Relaxed structures: I41/amd Mo2N(001) on F-43m CdS(100)

2 cells of Mo2N(001) on 2 of CdS(100), with [1-10] along [001]; the film is strained by −2.6% and −2.6% in the plane and +5.7% along its normal. The learned potential PET-MAD placed the film on the substrate, for up to three pairs of terminations. DFT then relaxed up to 6 Å on each side of the interface, with the rest of the substrate held and the rest of the film rigid, and the same atoms of each slab alone.

The strained slab of I41/amd Mo2N(001) alone (24 Mo and 12 N atoms), relaxed in r2SCAN+rVV10:
36
Lattice="4.1451 4.1451 0 -4.1451 4.1451 0 0 0 24" pbc="T T F"
N -0.093 2.068 6.602
N -0.093 6.213 6.602
Mo 1.98 2.06 6.939
Mo 1.98 6.205 6.939
Mo -0.093 4.139 6.993
Mo 4.053 4.139 6.993
Mo -2.164 4.138 8.662
Mo 1.981 4.138 8.662
Mo -0.095 2.069 8.817
Mo -0.094 6.214 8.817
N 1.978 2.066 8.989
N 1.978 6.211 8.989
N -2.167 4.139 10.828
N 1.978 4.139 10.828
Mo -0.094 4.138 11.012
Mo 4.051 4.139 11.012
Mo 1.977 2.066 11.153
Mo 1.976 6.211 11.153
Mo -0.096 2.068 12.886
Mo -0.096 6.213 12.886
Mo -2.166 4.136 12.96
Mo 1.979 4.136 12.96
N -0.095 4.14 13.152
N 4.05 4.14 13.152
N -0.099 2.066 15.013
N -0.099 6.212 15.013
Mo 1.974 2.07 15.153
Mo 1.975 6.215 15.153
Mo -0.102 4.141 15.285
Mo 4.043 4.141 15.285
Mo -0.097 2.063 17.04
Mo -2.164 4.146 17.028
Mo 1.981 4.146 17.028
Mo -0.097 6.208 17.04
N 1.972 2.074 17.38
N 1.972 6.219 17.38

The interface (16 Cd, 24 Mo, 12 N and 16 S atoms), relaxed in r2SCAN+rVV10:
68
Lattice="4.1451 4.1451 0 -4.1451 4.1451 0 0 0 48" pbc="T T F"
Cd 0.002 8.282 7.16
S -1.817 4.143 7.361
S 1.823 4.144 7.364
Cd -2.072 2.071 8.854
Cd -2.072 6.214 8.851
S 0.001 2.061 10.336
S 0 6.23 10.336
Cd 0 0 11.786
Cd 0 4.145 11.786
S -2.072 4.145 13.252
S 2.072 4.145 13.252
Cd -2.072 2.072 14.717
Cd 2.073 2.073 14.717
S 0 2.072 16.183
S 0 6.218 16.183
Cd 0 0 17.648
Cd 0 4.145 17.648
S -2.072 4.145 19.113
S 2.072 4.145 19.113
Cd -2.072 2.072 20.579
Cd 2.072 2.072 20.579
S 0 2.072 22.044
S 0 6.218 22.044
Cd 0 0 23.51
Cd 0 4.145 23.51
S -2.054 4.145 24.97
S 2.054 4.145 24.97
Cd 2.071 2.073 26.45
Cd 2.072 6.217 26.45
S -0.001 1.666 27.86
S -0.001 6.622 27.859
Cd -0.005 4.144 28.414
N 2.071 2.073 30.245
N 2.071 6.218 30.245
Mo -0.002 2.06 30.454
Mo -2.083 4.145 30.488
Mo 2.075 4.145 30.489
Mo -0.002 6.229 30.453
Mo -0.003 4.146 32.204
Mo 4.142 4.145 32.214
Mo -2.073 6.216 32.369
Mo 2.071 6.216 32.369
N -2.073 4.143 32.537
N 2.068 4.143 32.537
N -0.003 4.144 34.352
N 4.142 4.144 34.366
Mo -0.002 2.068 34.538
Mo -0.002 6.22 34.538
Mo -2.072 4.142 34.685
Mo 2.066 4.142 34.685
Mo -2.073 6.215 36.415
Mo 2.072 6.215 36.415
Mo -0.005 4.145 36.489
Mo 4.139 4.145 36.489
N -0.001 2.071 36.682
N -0.001 6.216 36.682
N -2.075 6.212 38.543
N 2.07 6.212 38.543
Mo -2.071 4.141 38.683
Mo 2.074 4.141 38.683
Mo 0 2.064 38.815
Mo 0 6.209 38.815
Mo 2.066 2.069 40.569
Mo -4.141 4.147 40.558
Mo 0.004 4.147 40.558
Mo 2.066 6.215 40.569
N -2.067 4.138 40.91
N 2.078 4.138 40.91
